Relaxed crystal structures

Na6P4O10·4H2O (P-1), relaxed in r2SCAN:
{"group": "P-1", "cell": {"a": 5.982, "b": 6.147, "c": 11.376, "alpha": 99.08, "beta": 95.97, "gamma": 117.61}, "sites": [["Na", "2i", 0.0763, 0.174, 0.3801], ["Na", "2i", 0.2724, 0.3061, 0.0809], ["Na", "2i", 0.3324, 0.4906, 0.6451], ["H", "2i", 0.0925, 0.3695, 0.8535], ["H", "2i", 0.2237, 0.8042, 0.0138], ["H", "2i", 0.24, 0.8924, 0.8893], ["H", "2i", 0.2539, 0.2317, 0.8254], ["P", "2i", 0.3423, 0.8343, 0.4293], ["P", "2i", 0.4066, 0.9249, 0.2513], ["O", "2i", 0.084, 0.8174, 0.443], ["O", "2i", 0.1824, 0.904, 0.9662], ["O", "2i", 0.2343, 0.679, 0.1559], ["O", "2i", 0.2691, 0.3963, 0.8582], ["O", "2i", 0.3056, 0.975, 0.7469], ["O", "2i", 0.329, 0.1282, 0.2479], ["O", "2i", 0.3703, 0.6053, 0.4428]]}

Na3PSe4 (P-421c), relaxed in r2SCAN:
{"group": "P-42_1c", "cell": {"a": 7.281, "c": 7.397}, "sites": [["Na", "4d", 0, 0.5, 0.4334], ["Na", "2a", 0, 0, 0], ["P", "2b", 0, 0, 0.5], ["Se", "8e", 0.3078, 0.3401, 0.172]]}

Na4P2Se6 (Cmce), relaxed in r2SCAN:
{"group": "Cmce", "cell": {"a": 11.837, "b": 13.321, "c": 8.021}, "sites": [["Na", "8e", 0.25, 0.0277, 0.25], ["Na", "8f", 0, 0.315, 0.1548], ["P", "8f", 0, 0.0782, 0.0537], ["Se", "8f", 0, 0.0536, 0.324], ["Se", "16g", 0.153, 0.1537, 0.9659]]}

K2NaAlP2 (Ibam), relaxed in r2SCAN:
{"group": "Ibam", "cell": {"a": 6.601, "b": 14.584, "c": 6.276}, "sites": [["K", "8j", 0.2389, 0.3239, 0], ["Na", "4b", 0.5, 0, 0.25], ["Al", "4a", 0, 0, 0.25], ["P", "8j", 0.1981, 0.0912, 0]]}

Na3P11 (Pbcn), relaxed in r2SCAN:
{"group": "Pbcn", "cell": {"a": 9.828, "b": 12.463, "c": 10.496}, "sites": [["Na", "4c", 0, 0.7473, 0.25], ["Na", "8d", 0.243, -0.0048, 0.5783], ["P", "4c", 0, 0.5048, 0.25], ["P", "8d", -0.0189, 0.1463, 0.4929], ["P", "8d", 0.1924, 0.2679, 0.2596], ["P", "8d", 0.0857, 0.3889, 0.3818], ["P", "8d", 0.0882, 0.1138, 0.3155], ["P", "8d", 0.1003, 0.2997, 0.0664]]}

Na3PSe2S2 (P21212), relaxed in r2SCAN:
{"group": "P2_12_12", "cell": {"a": 7.123, "b": 7.088, "c": 7.274}, "sites": [["Na", "2b", 0, 0.5, 0.1648], ["Na", "2b", 0, 0.5, 0.682], ["Na", "2a", 0, 0, 0.7522], ["P", "2a", 0, 0, 0.2387], ["S", "4c", 0.3149, 0.3505, 0.9218], ["Se", "4c", 0.3395, 0.6991, 0.5851]]}

NaScP2Se6 (P-31c), relaxed in r2SCAN:
{"group": "P-31c", "cell": {"a": 6.616, "c": 14.017}, "sites": [["Na", "2d", "2/3", "1/3", 0.25], ["Sc", "2a", 0, 0, 0.25], ["P", "4f", "1/3", "2/3", 0.1705], ["Se", "12i", 0.2936, 0.3309, 0.1246]]}

NaScP2Se6 (R3), relaxed in r2SCAN:
{"group": "R3", "cell": {"a": 6.614, "c": 21.221}, "sites": [["Sc", "3a", 0, 0, 0], ["Na", "3a", 0, 0, 0.6649], ["P", "3a", 0, 0, 0.28], ["P", "3a", 0, 0, 0.385], ["Se", "9b", 0.291, 0.3294, 0.9165], ["Se", "9b", 0.668, 0.7037, 0.0821]]}

NaScP2Se6 (P2/c), relaxed in r2SCAN:
{"group": "P2/c", "cell": {"a": 7.413, "b": 11.641, "c": 6.551, "beta": 106.66}, "sites": [["Sc", "2e", 0, 0.9141, 0.25], ["Na", "2e", 0, 0.5763, 0.25], ["P", "4g", 0.158, 0.2474, 0.2996], ["Se", "4g", 0.2431, 0.2331, 0.0052], ["Se", "4g", 0.2299, 0.0819, 0.4874], ["Se", "4g", 0.2684, 0.3946, 0.4845]]}
